Relaxed crystal structures

YUPb6 (P4/mmm), relaxed in r2SCAN:
{"group": "P4/mmm", "cell": {"a": 4.87, "c": 9.712}, "sites": [["U", "1a", 0, 0, 0], ["Y", "1b", 0, 0, 0.5], ["Pb", "1c", 0.5, 0.5, 0], ["Pb", "1d", 0.5, 0.5, 0.5], ["Pb", "4i", 0, 0.5, 0.252]]}
